Relaxed structures from a DFT study of Hf on Al's site in YAl3N4 (Cm)

They can include metastable forms and reference structures, such as a clean host or a free molecule. Learned potentials proposed many of the starting structures, and made any amorphous part.

A periodic cell (Al26HfN36Y9, charge -3, atomic moments summing to 2.4 μB), relaxed in r2SCAN:
72
Lattice="0 -9.8123 0 9.1326 0 5.0285 -8.6343 -4.9061 5.0669" pbc="T T T"
N 0.037 -8.088 1.35
N 0.102 -4.94 1.379
N 0.109 -1.671 1.387
Al 1.748 -8.126 2.075
Al 1.822 -4.934 2.081
Al 1.846 -1.629 2.142
Al -1.404 -8.149 2.472
Al -1.389 -4.926 2.46
Al -1.333 -1.659 2.516
N -1.237 -9.791 3.435
N 4.78 -8.075 3.432
N 4.741 -4.871 3.357
N -1.281 -6.526 3.483
N -1.274 -3.32 3.483
N 4.938 -1.825 3.63
N -4.659 -13.016 3.882
N -4.628 -9.825 3.943
N 1.212 -8.145 3.948
N -4.677 -6.609 3.862
N 1.104 -11.477 4.001
N 1.275 -4.909 3.967
N 7.338 -9.808 4.052
Al -5.517 -8.206 4.427
Al 6.347 -4.883 4.408
Al -5.518 -11.443 4.456
Al 0.359 -9.805 4.47
Al 6.366 -8.184 4.456
Al 0.351 -6.528 4.504
Al -5.454 -4.895 4.472
Al 0.339 -3.3 4.518
Al 6.484 -1.664 4.583
Y 3.203 -8.245 4.936
Y 3.158 -1.625 4.893
Y -2.709 -9.815 5.045
Y 3.255 -4.902 4.988
Y -8.499 -8.194 5.105
Y -2.814 -6.497 5.125
Y -2.774 -3.38 5.105
Y -8.439 -4.896 5.154
N -6.177 -14.625 6.326
N 3.368 -6.569 6.291
N 3.374 -3.254 6.317
N -2.552 -11.475 6.353
N 3.361 -9.861 6.359
N -5.905 -8.262 6.431
N -2.492 -8.2 6.394
N -5.833 -11.451 6.53
N 0.117 -9.824 6.505
N 6.011 -8.186 6.485
N 0.181 -6.568 6.532
N -2.343 -4.925 6.513
N 6.006 -4.912 6.459
N 0.166 -3.27 6.547
N 6.083 -1.642 6.554
Al -0.85 -11.472 7.105
Al 5.055 -9.84 7.099
Al 5.037 -6.573 7.075
Al 5.053 -3.235 7.088
Al -0.807 -8.176 7.154
Al -0.704 -4.925 7.233
Al -4.011 -11.422 7.5
Al 1.887 -9.838 7.455
Al -4.031 -8.102 7.452
Al 1.943 -6.564 7.457
Hf -4.231 -5.109 7.466
Al 1.938 -3.273 7.469
N 2.018 -8.208 8.424
N 2.032 -4.923 8.403
N 2.005 -11.451 8.473
N -1.419 -11.435 8.969
N -1.28 -8.22 9.043
Y 0.48 -11.42 10.052

A periodic cell (Al26HfN36Y9, charge -2, atomic moments summing to 0.7 μB), relaxed in r2SCAN:
72
Lattice="0 -9.8123 0 9.1326 0 5.0285 -8.6343 -4.9061 5.0669" pbc="T T T"
N 0.052 -8.099 1.344
N 0.052 -1.73 1.345
N 2.426 -9.82 1.424
N 0.127 -4.916 1.353
Al 1.726 -8.151 2.117
Al 1.823 -4.915 2.097
Al 1.725 -1.676 2.119
Al -1.392 -8.156 2.46
Al -1.359 -4.915 2.459
Al -1.393 -1.674 2.46
N -1.21 -9.821 3.396
N 4.796 -8.034 3.43
N 4.729 -4.919 3.401
N 4.797 -1.802 3.43
N -1.261 -6.529 3.47
N -1.261 -3.301 3.469
N -4.665 -13.001 3.878
N -4.666 -6.64 3.878
N -4.624 -9.819 3.965
N 1.214 -8.149 3.969
N 1.259 -4.914 3.965
N 1.214 -1.677 3.97
N 7.319 -9.823 4.054
Al -5.513 -11.436 4.447
Al 0.386 -9.821 4.448
Al -5.513 -8.204 4.449
Al 6.332 -4.917 4.436
Al 6.388 -8.18 4.474
Al 0.359 -6.534 4.514
Al 0.36 -3.295 4.514
Al 6.387 -1.652 4.474
Al -5.359 -4.913 4.597
Y -2.685 -9.822 5.007
Y 3.207 -8.229 4.953
Y 3.219 -4.913 5.012
Y 3.209 -1.601 4.952
Y -2.781 -6.447 5.087
Y -2.779 -3.386 5.087
Y -8.454 -4.915 5.158
N -2.556 -11.468 6.345
N -2.554 -8.178 6.345
N 3.379 -6.564 6.315
N 3.377 -3.264 6.316
N 3.346 -9.821 6.388
N -5.838 -11.455 6.535
N 0.095 -9.822 6.488
N -5.838 -8.188 6.537
N 6.02 -8.188 6.484
N 0.203 -6.581 6.543
N -2.254 -4.917 6.529
N 6.026 -4.915 6.472
N 0.201 -3.251 6.541
N 6.019 -1.64 6.484
Al -0.851 -11.476 7.108
Al 5.042 -9.82 7.109
Al -0.849 -8.168 7.109
Al 5.047 -6.576 7.095
Al 5.047 -3.252 7.095
Al -0.633 -4.917 7.235
Hf -4.129 -4.917 7.437
Al -4.025 -11.406 7.472
Al 1.87 -9.822 7.467
Al -4.023 -8.242 7.473
Al 1.97 -6.562 7.499
Al 1.968 -3.269 7.498
N 2.011 -11.436 8.471
N 2.012 -8.21 8.472
N 2.049 -4.916 8.453
N -1.397 -11.436 8.982
N -1.398 -8.208 8.982
Y 0.511 -11.429 10.058
Y 0.51 -8.213 10.06

A periodic cell (Al26HfN36Y9, atomic moments summing to 0.7 μB), relaxed in r2SCAN:
72
Lattice="0 -9.8123 0 9.1326 0 5.0285 -8.6343 -4.9061 5.0669" pbc="T T T"
N 0.131 -8.198 1.312
N 0.13 -1.627 1.313
N 0.163 -4.913 1.353
Al 1.816 -8.17 2.077
Al 1.859 -4.912 2.089
Al 1.815 -1.652 2.078
Al -1.326 -8.182 2.446
Al -1.332 -4.913 2.434
Al -1.326 -1.643 2.447
Hf 4.571 -9.82 2.567
N -1.2 -9.818 3.42
N -1.19 -6.545 3.417
N 4.749 -4.914 3.397
N -1.192 -3.282 3.418
N 4.751 -7.978 3.493
N 4.751 -1.85 3.497
N 1.264 -8.169 3.935
N 1.261 -1.651 3.936
N -4.612 -9.817 3.984
N -4.635 -6.541 3.963
N 1.313 -4.911 3.959
N -4.638 -3.282 3.963
Al 0.406 -9.817 4.448
Al -5.543 -4.912 4.448
Al 6.352 -4.912 4.435
Al -5.512 -11.45 4.471
Al -5.512 -8.185 4.472
Al 6.334 -8.114 4.504
Al 0.414 -6.536 4.461
Al 0.413 -3.287 4.462
Al 6.334 -1.71 4.506
Y 3.187 -11.427 5.041
Y -2.673 -9.818 5.036
Y 3.19 -8.21 5.041
Y -2.688 -6.56 5.002
Y 3.264 -4.912 5.024
Y -2.691 -3.264 5.003
Y -8.593 -11.444 5.064
Y -8.592 -8.193 5.064
N -2.497 -4.913 6.329
N -2.545 -11.462 6.374
N 3.358 -9.819 6.44
N -2.546 -8.175 6.375
N 3.363 -6.536 6.386
N 3.363 -3.289 6.386
N -5.819 -11.452 6.512
N 0.115 -9.817 6.498
N -5.819 -8.184 6.513
N 6.042 -8.174 6.511
N 0.118 -6.549 6.508
N -5.877 -4.911 6.468
N 6.034 -4.912 6.48
N 0.12 -3.274 6.508
N 6.042 -1.649 6.513
Al -0.843 -11.453 7.131
Al 5.064 -9.818 7.13
Al -0.843 -8.181 7.132
Al 5.057 -6.544 7.115
Al -0.816 -4.912 7.111
Al 5.057 -3.279 7.114
Al -4.036 -11.393 7.475
Al 1.877 -9.818 7.503
Al -4.036 -8.246 7.476
Al 1.887 -6.549 7.485
Al 1.888 -3.276 7.486
N 2.011 -11.458 8.477
N 2.011 -8.179 8.477
N 1.97 -4.913 8.474
N -1.373 -11.437 9.005
N -1.373 -8.198 9.005
N -1.538 -4.911 8.973
Y 0.44 -4.912 10.053

A periodic cell (Al26HfN36Y9, charge +1), relaxed in r2SCAN:
72
Lattice="0 -9.8123 0 9.1326 0 5.0285 -8.6343 -4.9061 5.0669" pbc="T T T"
Y 0.044 -9.817 0.11
N 0.151 -8.136 1.375
N 0.145 -4.909 1.35
N 0.151 -1.682 1.376
Al 1.867 -8.157 2.084
Al 1.857 -4.907 2.078
Al 1.868 -1.655 2.084
Al -1.347 -8.172 2.462
Al -1.335 -4.912 2.46
Al -1.346 -1.651 2.462
N -1.206 -9.818 3.423
N 4.726 -8.189 3.422
N 4.72 -4.909 3.422
N 4.725 -1.63 3.423
N -1.232 -6.548 3.458
N -1.231 -3.277 3.459
N 1.305 -8.186 3.934
N 1.271 -4.905 3.949
N 1.305 -1.624 3.935
N -4.619 -9.811 3.973
N -4.678 -6.527 3.954
N -4.679 -3.284 3.953
N 7.211 -9.812 4.072
Al 0.411 -9.811 4.447
Al 0.411 -6.57 4.424
Al 0.412 -3.242 4.423
Al -5.519 -11.434 4.493
Al -5.52 -8.189 4.494
Al 6.309 -8.153 4.508
Al -5.566 -4.906 4.455
Al 6.322 -4.906 4.459
Al 6.31 -1.659 4.507
Y -2.688 -9.812 5.044
Y 3.222 -8.18 5.033
Y -2.747 -6.536 5.037
Y 3.211 -4.908 5.021
Y -2.748 -3.274 5.036
Y 3.22 -1.636 5.034
N -2.556 -11.461 6.383
N 3.362 -9.815 6.385
N -2.557 -8.161 6.383
N 3.375 -6.539 6.372
N -2.533 -4.904 6.429
N 3.377 -3.277 6.372
N 0.18 -12.968 6.462
N -5.801 -11.444 6.526
N 0.111 -9.811 6.501
N -5.801 -8.182 6.526
N 6.022 -8.166 6.516
N 0.177 -6.655 6.461
N -5.837 -4.906 6.495
N 6.038 -4.908 6.501
N 6.022 -1.648 6.516
Al -0.855 -11.403 7.126
Al 5.062 -9.813 7.134
Al -0.855 -8.219 7.125
Al 5.067 -6.533 7.119
Al 5.068 -3.282 7.12
Hf -0.703 -4.904 7.201
Al -4.033 -11.449 7.509
Al 1.882 -9.816 7.491
Al -4.034 -8.182 7.508
Al 1.932 -6.596 7.499
Al -4.072 -4.91 7.516
Al 1.933 -3.223 7.498
N 1.88 -4.909 8.429
N 2.012 -11.434 8.492
N 2.012 -8.199 8.491
N -1.429 -11.45 8.998
N -1.43 -8.174 8.997
Y 0.502 -11.443 10.087
Y 0.501 -8.186 10.086

A periodic cell (Al26HfN36Y9, charge -1), relaxed in r2SCAN:
72
Lattice="0 -9.8123 0 9.1326 0 5.0285 -8.6343 -4.9061 5.0669" pbc="T T T"
N 0.134 -8.192 1.299
N 0.173 -4.907 1.313
N 0.129 -1.623 1.298
Al 1.817 -8.176 2.075
Al 1.885 -4.906 2.052
Al 1.815 -1.637 2.074
Al -1.362 -8.194 2.404
Al -1.346 -4.909 2.39
Al -1.363 -1.619 2.404
Al 4.467 -9.815 2.526
N -1.253 -6.568 3.305
N -1.256 -3.248 3.308
N -1.242 -9.813 3.41
N 4.726 -4.909 3.378
N 4.624 -8.147 3.488
N 4.619 -1.67 3.488
N 1.216 -8.153 3.918
N 1.354 -4.904 3.901
N 1.213 -1.655 3.915
N -4.602 -9.813 3.976
N 7.089 -9.815 4.047
N -4.61 -6.525 3.984
N -4.613 -3.289 3.982
Al 0.37 -9.811 4.42
Al 0.317 -6.452 4.412
Al 6.315 -4.908 4.438
Al 0.315 -3.362 4.414
Al -5.473 -11.451 4.514
Al -5.474 -8.175 4.514
Al 6.252 -8.179 4.494
Al -5.506 -4.908 4.517
Al 6.249 -1.636 4.494
Y -2.638 -6.456 5.047
Y 3.261 -4.909 5.027
Y -2.639 -3.358 5.045
Y 3.099 -11.475 5.067
Y -2.687 -9.814 5.06
Y 3.105 -8.158 5.067
N -2.544 -11.496 6.38
N 3.342 -9.816 6.381
N -2.548 -8.133 6.38
N 3.4 -6.531 6.397
N 3.403 -3.288 6.397
N 0.266 -12.908 6.55
N -5.806 -11.46 6.51
N 0.105 -9.812 6.534
N -5.808 -8.166 6.51
N 5.998 -8.183 6.508
N 0.259 -6.716 6.547
N -5.873 -4.907 6.55
N -2.72 -4.908 6.545
N 6.024 -4.908 6.458
N 6.001 -1.631 6.507
Hf -0.685 -4.902 6.997
Al -0.848 -11.416 7.147
Al 5.05 -9.813 7.119
Al -0.85 -8.208 7.146
Al 5.095 -6.543 7.138
Al 5.097 -3.273 7.137
Al -4.043 -11.471 7.497
Al 1.9 -9.815 7.529
Al -4.046 -8.158 7.497
Al 1.968 -6.585 7.543
Al 1.974 -3.233 7.546
N 2.062 -11.428 8.524
N 2.06 -8.201 8.522
N 2.006 -4.911 8.476
N -1.448 -11.456 9.009
N -1.449 -8.169 9.009
Y 0.502 -11.453 10.071
Y 0.499 -8.173 10.071
Y 0.455 -4.905 10.05

A periodic cell (Al26HfN36Y9, atomic moments summing to 0.5 μB), relaxed in r2SCAN:
72
Lattice="0 -9.8123 0 9.1326 0 5.0285 -8.6343 -4.9061 5.0669" pbc="T T T"
Y 0.009 -9.813 0.038
N 0.145 -8.161 1.336
N 0.166 -4.907 1.333
N 0.144 -1.654 1.336
Al 1.843 -8.164 2.081
Al 1.874 -4.906 2.072
Al 1.843 -1.648 2.081
Al -1.349 -8.181 2.434
Al -1.328 -4.908 2.431
Al -1.349 -1.633 2.434
Al 4.498 -9.814 2.498
N -1.218 -9.813 3.417
N -1.229 -6.56 3.383
N 4.726 -4.909 3.402
N -1.231 -3.256 3.385
N 4.673 -8.166 3.462
N 4.671 -1.65 3.463
N 1.269 -8.172 3.928
N 1.313 -4.904 3.935
N 1.267 -1.638 3.926
N -4.608 -9.813 3.977
N 7.166 -9.814 4.048
N -4.634 -6.526 3.975
N -4.635 -3.287 3.974
Al 0.396 -9.812 4.435
Al 0.373 -6.523 4.426
Al 6.322 -4.908 4.45
Al 0.373 -3.289 4.426
Al -5.491 -11.444 4.508
Al -5.491 -8.182 4.508
Al 6.288 -8.17 4.494
Al -5.53 -4.907 4.489
Al 6.287 -1.645 4.495
Y -2.682 -6.492 5.046
Y 3.24 -4.909 5.029
Y -2.682 -3.324 5.046
Y 3.164 -11.461 5.058
Y -2.686 -9.814 5.051
Y 3.167 -8.169 5.059
N -2.55 -11.481 6.381
N 3.358 -9.815 6.39
N -2.552 -8.147 6.382
N 3.395 -6.533 6.39
N 3.397 -3.285 6.39
N 0.226 -12.926 6.491
N -5.802 -11.452 6.522
N 0.112 -9.813 6.519
N -5.802 -8.174 6.522
N 6.018 -8.176 6.511
N 0.223 -6.7 6.491
N -5.862 -4.907 6.522
N -2.659 -4.908 6.511
N 6.041 -4.908 6.485
N 6.02 -1.638 6.51
Al -0.849 -11.407 7.134
Al 5.062 -9.813 7.129
Al -0.85 -8.218 7.134
Al 5.089 -6.538 7.132
Hf -0.702 -4.905 7.082
Al 5.091 -3.277 7.131
Al -4.036 -11.461 7.504
Al 1.895 -9.814 7.514
Al -4.038 -8.168 7.505
Al 1.951 -6.593 7.518
Al 1.955 -3.224 7.519
N 1.942 -4.909 8.445
N 2.041 -11.432 8.51
N 2.04 -8.197 8.509
N -1.434 -11.454 9.002
N -1.435 -8.172 9.002
Y 0.504 -11.445 10.081
Y 0.503 -8.182 10.08

A periodic cell (Al53HfN72Y18, charge +1), relaxed in r2SCAN:
144
Lattice="-6.4205 -3.2708 -10.0826 -5.9223 -11.4476 0.0128 -11.8446 6.5415 0.0256" pbc="T T T"
Y -18.265 -9.812 -10.055
Y -6.442 -3.273 -10.078
Y -12.338 -1.64 -10.061
Y -18.269 0.003 -10.053
Y -18.28 -3.26 -10.047
N -12.189 -13.083 -8.726
N -15.375 -9.938 -8.662
N -12.17 -9.823 -8.745
N -18.072 -8.172 -8.667
N -12.172 -6.543 -8.739
N -15.371 -6.413 -8.655
N -18.103 -4.911 -8.714
N -12.19 -3.277 -8.719
N -18.11 -1.627 -8.703
N -12.181 0.009 -8.724
N -18.11 1.636 -8.707
N -21.35 -8.173 -8.573
N -9.516 -8.182 -8.612
N -21.353 -4.914 -8.578
N -9.518 -4.914 -8.614
N -15.439 -3.238 -8.593
N -9.523 -1.666 -8.621
N -15.434 0.014 -8.589
Al -10.473 -9.817 -8.002
Al -22.331 -6.539 -7.958
Al -10.474 -6.547 -7.999
Al -16.403 -4.838 -7.975
Al -10.483 -3.291 -7.983
Al -16.407 -1.614 -7.964
Al -10.479 -0.065 -7.988
Al -16.41 1.638 -7.967
Hf -16.233 -8.175 -7.895
Al -13.616 -9.873 -7.621
Al -19.611 -8.175 -7.575
Al -13.616 -6.482 -7.615
Al -19.586 -4.91 -7.593
Al -7.751 -4.912 -7.626
Al -13.671 -3.254 -7.611
Al -7.75 -1.654 -7.633
Al -19.596 -1.633 -7.599
Al -13.665 0.007 -7.605
N -13.672 -8.18 -6.691
N -13.548 -11.472 -6.626
N -19.448 -6.547 -6.601
N -7.641 -6.543 -6.637
N -13.547 -4.884 -6.615
N -19.476 -3.273 -6.616
N -7.628 -3.277 -6.646
N -13.543 -1.625 -6.624
N -13.526 1.644 -6.612
N -11.098 -9.804 -6.138
N -11.098 -6.552 -6.133
N -16.974 -4.902 -6.102
N -11.045 -3.273 -6.111
N -16.978 -1.63 -6.098
N -5.126 -1.638 -6.129
N -11.046 0 -6.114
N -16.977 1.634 -6.101
N -16.956 -8.175 -5.949
Al -11.942 -11.462 -5.597
Al -11.977 -8.178 -5.632
Al -6.026 -6.54 -5.611
Al -11.941 -4.893 -5.589
Al -17.868 -3.262 -5.582
Al -6.018 -3.274 -5.618
Al -11.937 -1.64 -5.592
Al -17.869 -6.514 -5.52
Al -11.946 1.611 -5.531
Y -9.156 -9.817 -5.053
Y -9.157 -6.539 -5.044
Y -15.05 -4.897 -5.008
Y -9.116 -3.276 -5.028
Y -15.05 -1.632 -5.015
Y -9.12 -0.004 -5.024
Y -15.054 1.632 -5.015
Y -15.047 4.902 -5.014
Y -14.988 -8.175 -4.882
N -8.995 -11.441 -3.695
N -9.006 -8.182 -3.705
N -8.996 -4.915 -3.683
N -14.913 -3.265 -3.662
N -8.995 -1.638 -3.68
N -14.916 0 -3.665
N -14.911 3.267 -3.667
N -12.289 -8.176 -3.588
N -14.912 -6.497 -3.619
N -6.324 -6.546 -3.575
N -12.239 -4.898 -3.553
N -18.163 -3.273 -3.551
N -6.325 -3.273 -3.579
N -12.245 -1.633 -3.555
N -6.317 -0.003 -3.581
N -8.99 1.594 -3.634
N -18.172 -6.528 -3.52
N -12.248 1.622 -3.531
Al -7.29 -8.187 -2.972
Al -7.284 -4.913 -2.957
Al -7.279 -1.631 -2.957
Al -13.2 -6.514 -2.907
Al -19.141 -4.896 -2.917
Al -13.209 -3.264 -2.927
Al -13.218 -0.007 -2.917
Al -7.276 1.613 -2.92
Al -13.213 3.268 -2.917
Al -10.492 -8.188 -2.6
Al -10.476 -4.904 -2.578
Al -16.398 -3.266 -2.556
Al -4.555 -3.274 -2.591
Al -10.481 -1.629 -2.575
Al -16.401 -0.002 -2.56
Al -4.552 -0.006 -2.596
Al -16.407 -6.525 -2.531
Al -10.483 1.622 -2.545
N -10.37 -9.813 -1.604
N -10.372 -6.556 -1.601
N -16.28 -4.893 -1.552
N -4.435 -4.906 -1.601
N -10.358 -3.268 -1.586
N -16.273 -1.634 -1.571
N -4.428 -1.637 -1.609
N -10.357 -0.009 -1.565
N -10.347 3.273 -1.582
N -7.853 -8.199 -1.116
N -7.867 -4.91 -1.083
N -13.77 -3.27 -1.055
N -7.838 -1.615 -1.099
N -13.78 -0.003 -1.056
N -1.941 -0.002 -1.095
N -7.842 1.642 -1.058
N -13.775 3.267 -1.057
N -13.765 -6.532 -1.041
Al -8.748 -9.822 -0.582
Al -8.73 -6.579 -0.628
Al -2.821 -4.907 -0.574
Al -8.722 -3.237 -0.617
Al -2.818 -1.64 -0.579
Al -8.735 0.008 -0.556
Al -14.665 -4.898 -0.536
Al -14.663 -1.634 -0.542
Al -8.735 3.275 -0.548
Y -5.937 -8.19 -0.006
Y -5.933 -4.91 0.002
Y -11.85 -3.264 0.021
Y -5.92 -1.632 0.002

A periodic cell (Al53HfN72Y18, atomic moments summing to 0.5 μB), relaxed in r2SCAN:
144
Lattice="-6.4205 -3.2708 -10.0826 -5.9223 -11.4476 0.0128 -11.8446 6.5415 0.0256" pbc="T T T"
Y -18.205 -9.754 -10.05
Y -12.346 -8.179 -10.068
Y -6.418 -3.274 -10.072
Y -12.34 -1.614 -10.063
Y -18.256 -0.011 -10.053
Y -18.206 -6.597 -10.05
Y -18.264 -3.295 -10.045
N -12.201 -13.075 -8.726
N -12.162 -9.825 -8.736
N -12.164 -6.534 -8.733
N -18.093 -4.945 -8.708
N -12.193 -3.267 -8.73
N -18.106 -1.647 -8.708
N -12.183 0.038 -8.727
N -18.121 1.623 -8.708
N -15.337 -9.979 -8.629
N -21.398 -8.175 -8.559
N -18.195 -8.176 -8.575
N -9.512 -8.185 -8.605
N -15.334 -6.377 -8.626
N -21.35 -4.917 -8.57
N -9.517 -4.914 -8.604
N -15.439 -3.237 -8.596
N -9.528 -1.668 -8.614
N -15.441 0.013 -8.592
Al -10.469 -9.823 -7.995
Hf -16.241 -8.177 -8.015
Al -22.345 -6.535 -7.951
Al -10.471 -6.546 -7.992
Al -16.391 -4.846 -7.964
Al -10.489 -3.289 -7.986
Al -16.402 -1.62 -7.966
Al -10.481 -0.058 -7.984
Al -16.422 1.631 -7.96
Al -13.611 -9.878 -7.609
Al -13.61 -6.477 -7.603
Al -19.581 -4.926 -7.591
Al -7.755 -4.917 -7.623
Al -13.669 -3.251 -7.614
Al -7.756 -1.652 -7.628
Al -19.59 -1.644 -7.6
Al -13.669 0.021 -7.606
Al -19.68 -8.175 -7.529
N -13.635 -8.18 -6.683
N -13.537 -11.48 -6.61
N -7.638 -6.553 -6.638
N -19.491 -6.529 -6.561
N -13.537 -4.872 -6.606
N -19.461 -3.279 -6.621
N -7.631 -3.28 -6.646
N -13.545 -1.623 -6.635
N -13.582 1.627 -6.574
N -11.084 -9.812 -6.129
N -11.088 -6.549 -6.127
N -16.97 -4.906 -6.092
N -11.046 -3.266 -6.115
N -16.967 -1.635 -6.096
N -5.134 -1.641 -6.124
N -11.065 0.006 -6.116
N -16.993 1.628 -6.099
N -16.993 -8.176 -5.981
Al -11.941 -11.464 -5.584
Al -11.969 -8.182 -5.622
Al -6.026 -6.552 -5.608
Al -11.935 -4.89 -5.586
Al -17.857 -3.27 -5.579
Al -6.025 -3.275 -5.616
Al -11.941 -1.631 -5.598
Al -17.879 -6.531 -5.531
Al -11.967 1.631 -5.545
Y -9.138 -9.84 -5.058
Y -9.15 -6.55 -5.041
Y -15.04 -4.899 -5
Y -9.12 -3.265 -5.03
Y -15.035 -1.636 -5.011
Y -3.227 -1.643 -5.007
Y -9.135 0.02 -5.04
Y -15.087 1.627 -4.98
Y -15.026 -8.166 -4.94
N -8.989 -11.442 -3.669
N -8.989 -8.206 -3.721
N -8.973 -4.914 -3.7
N -14.9 -3.266 -3.651
N -8.985 -1.613 -3.704
N -8.987 1.622 -3.654
N -12.269 -8.187 -3.592
N -6.311 -6.554 -3.574
N -14.898 -6.515 -3.628
N -12.236 -4.9 -3.567
N -6.313 -3.27 -3.579
N -12.247 -1.624 -3.568
N -14.912 -0.013 -3.648
N -6.31 -0.002 -3.571
N -14.905 3.264 -3.641
N -18.163 -6.53 -3.505
N -18.152 -3.277 -3.54
N -12.244 1.627 -3.519
Al -7.288 -8.191 -2.965
Al -7.267 -4.914 -2.962
Al -7.284 -1.63 -2.957
Al -13.183 -6.529 -2.91
Al -19.13 -4.901 -2.903
Al -13.189 -3.265 -2.916
Al -13.208 -0.003 -2.911
Al -7.278 1.624 -2.932
Al -13.203 3.269 -2.907
Al -10.48 -8.202 -2.615
Al -10.466 -4.905 -2.598
Al -4.551 -3.275 -2.57
Al -10.475 -1.613 -2.598
Al -4.551 -0.004 -2.579
Al -10.473 1.636 -2.551
Al -16.391 -6.528 -2.534
Al -16.385 -3.272 -2.547
Al -16.393 -0.016 -2.543
N -10.368 -6.574 -1.666
N -10.359 -3.245 -1.656
N -10.362 -9.815 -1.595
N -4.426 -4.914 -1.59
N -16.261 -1.646 -1.552
N -4.428 -1.638 -1.589
N -10.353 0.002 -1.577
N -10.33 3.279 -1.576
N -16.255 -4.899 -1.549
N -7.865 -8.182 -1.115
N -7.831 -4.91 -1.105
N -7.856 -1.632 -1.106
N -1.928 0.001 -1.077
N -7.84 1.638 -1.067
N -13.733 -6.531 -1.036
N -13.736 -3.276 -1.039
N -13.77 -0.007 -1.045
N -13.77 3.268 -1.042
Al -8.742 -9.813 -0.573
Al -8.762 -6.532 -0.619
Al -2.81 -4.913 -0.563
Al -8.755 -3.284 -0.614
Al -2.813 -1.638 -0.56
Al -8.733 0.002 -0.565
Al -14.64 -4.903 -0.524
Al -14.645 -1.649 -0.526
Al -8.715 3.284 -0.546
Y -5.952 -8.182 -0.006
Y -5.946 -1.63 0.003

A periodic cell (Al26HfN36Y9, charge +1), relaxed in HSE06:
72
Lattice="0 -9.8123 0 9.1326 0 5.0285 -8.6343 -4.9061 5.0669" pbc="T T T"
Y 0.052 -9.812 0.124
N 0.146 -4.91 1.343
N 0.15 -8.135 1.37
N 0.15 -1.682 1.369
Al 1.866 -8.158 2.084
Al 1.857 -4.907 2.079
Al 1.866 -1.657 2.083
Al -1.343 -8.17 2.462
Al -1.33 -4.91 2.457
Al -1.342 -1.649 2.463
N -1.207 -9.815 3.426
N 4.722 -8.186 3.427
N 4.718 -4.908 3.427
N 4.72 -1.629 3.426
N -1.232 -6.544 3.461
N -1.234 -3.276 3.46
N 1.311 -8.188 3.936
N 1.311 -1.625 3.935
N -4.618 -9.813 3.974
N -4.677 -6.528 3.956
N 1.277 -4.905 3.952
N -4.677 -3.283 3.953
N 7.214 -9.813 4.09
Al 0.412 -9.813 4.444
Al 0.413 -6.573 4.418
Al 0.412 -3.24 4.417
Al -5.523 -11.434 4.492
Al -5.521 -8.191 4.493
Al 6.306 -8.152 4.51
Al -5.563 -4.906 4.456
Al 6.323 -4.906 4.458
Al 6.305 -1.661 4.51
Y -2.755 -13.071 5.03
Y -2.69 -9.813 5.043
Y 3.22 -8.185 5.038
Y -2.753 -6.551 5.031
Y 3.211 -4.909 5.027
Y 3.221 -1.632 5.038
N -2.559 -11.458 6.378
N 3.36 -9.815 6.381
N -2.559 -8.167 6.378
N 3.377 -6.54 6.366
N -2.552 -4.905 6.404
N 3.376 -3.277 6.365
N 0.184 -12.956 6.456
N -5.803 -11.445 6.526
N 0.109 -9.812 6.502
N -5.803 -8.182 6.527
N 6.021 -8.165 6.517
N 0.183 -6.669 6.457
N -5.837 -4.907 6.496
N 6.037 -4.907 6.502
N 6.023 -1.648 6.518
Al -0.857 -11.399 7.125
Al 5.061 -9.813 7.134
Al -0.857 -8.225 7.126
Al 5.068 -6.533 7.12
Al 5.067 -3.281 7.118
Hf -0.704 -4.905 7.197
Al -4.032 -11.447 7.507
Al 1.884 -9.814 7.492
Al -4.031 -8.182 7.507
Al 1.939 -6.596 7.497
Al -4.07 -4.908 7.519
Al 1.939 -3.221 7.497
N 1.88 -4.909 8.434
N 2.008 -11.433 8.494
N 2.008 -8.196 8.495
N -1.425 -11.451 9.001
N -1.425 -8.173 9.002
Y 0.502 -11.442 10.09
Y 0.502 -8.191 10.091

A periodic cell (Al26HfN36Y9, charge -1), relaxed in HSE06:
72
Lattice="0 -9.8123 0 9.1326 0 5.0285 -8.6343 -4.9061 5.0669" pbc="T T T"
N 0.132 -8.19 1.294
N 0.17 -4.907 1.311
N 0.128 -1.625 1.294
Al 1.816 -8.175 2.074
Al 1.884 -4.905 2.051
Al 1.814 -1.636 2.074
Al -1.36 -8.196 2.403
Al -1.347 -4.91 2.394
Al -1.361 -1.621 2.404
Al 4.466 -9.817 2.527
N -1.256 -6.572 3.31
N -1.261 -3.248 3.313
N -1.245 -9.814 3.414
N 4.722 -4.91 3.384
N 4.62 -8.148 3.491
N 4.616 -1.672 3.492
N 1.222 -8.156 3.918
N 1.357 -4.902 3.901
N 1.219 -1.652 3.916
N -4.597 -9.812 3.98
N 7.092 -9.813 4.038
N -4.608 -6.525 3.984
N -4.612 -3.288 3.983
Al 0.37 -9.811 4.417
Al 0.319 -6.453 4.406
Al 6.315 -4.906 4.438
Al 0.315 -3.36 4.41
Al -5.475 -11.449 4.516
Al -5.475 -8.175 4.515
Al 6.252 -8.181 4.493
Al -5.507 -4.908 4.517
Al 6.25 -1.632 4.493
Y -2.639 -6.456 5.046
Y 3.262 -4.908 5.03
Y -2.642 -3.358 5.045
Y 3.102 -11.473 5.067
Y -2.684 -9.814 5.064
Y 3.107 -8.158 5.066
N -2.545 -11.496 6.375
N 3.341 -9.816 6.377
N -2.548 -8.133 6.374
N 3.396 -6.532 6.391
N 3.4 -3.286 6.392
N -5.805 -11.459 6.512
N 0.105 -9.812 6.534
N -5.806 -8.166 6.511
N 5.996 -8.183 6.508
N -5.875 -4.907 6.55
N -2.729 -4.908 6.536
N 6.021 -4.908 6.459
N 6 -1.63 6.506
N 0.27 -12.908 6.555
N 0.263 -6.714 6.55
Hf -0.687 -4.902 6.986
Al -0.847 -11.414 7.146
Al 5.05 -9.813 7.12
Al -0.849 -8.21 7.145
Al 5.093 -6.544 7.135
Al 5.095 -3.27 7.135
Al -4.039 -11.473 7.5
Al 1.904 -9.816 7.529
Al -4.042 -8.159 7.499
Al 1.973 -6.588 7.547
Al 1.978 -3.232 7.55
N 2.06 -11.428 8.53
N 2.057 -8.203 8.528
N 2.002 -4.911 8.48
N -1.444 -11.455 9.01
N -1.445 -8.169 9.009
Y 0.502 -11.452 10.073
Y 0.5 -8.175 10.073
Y 0.455 -4.906 10.053
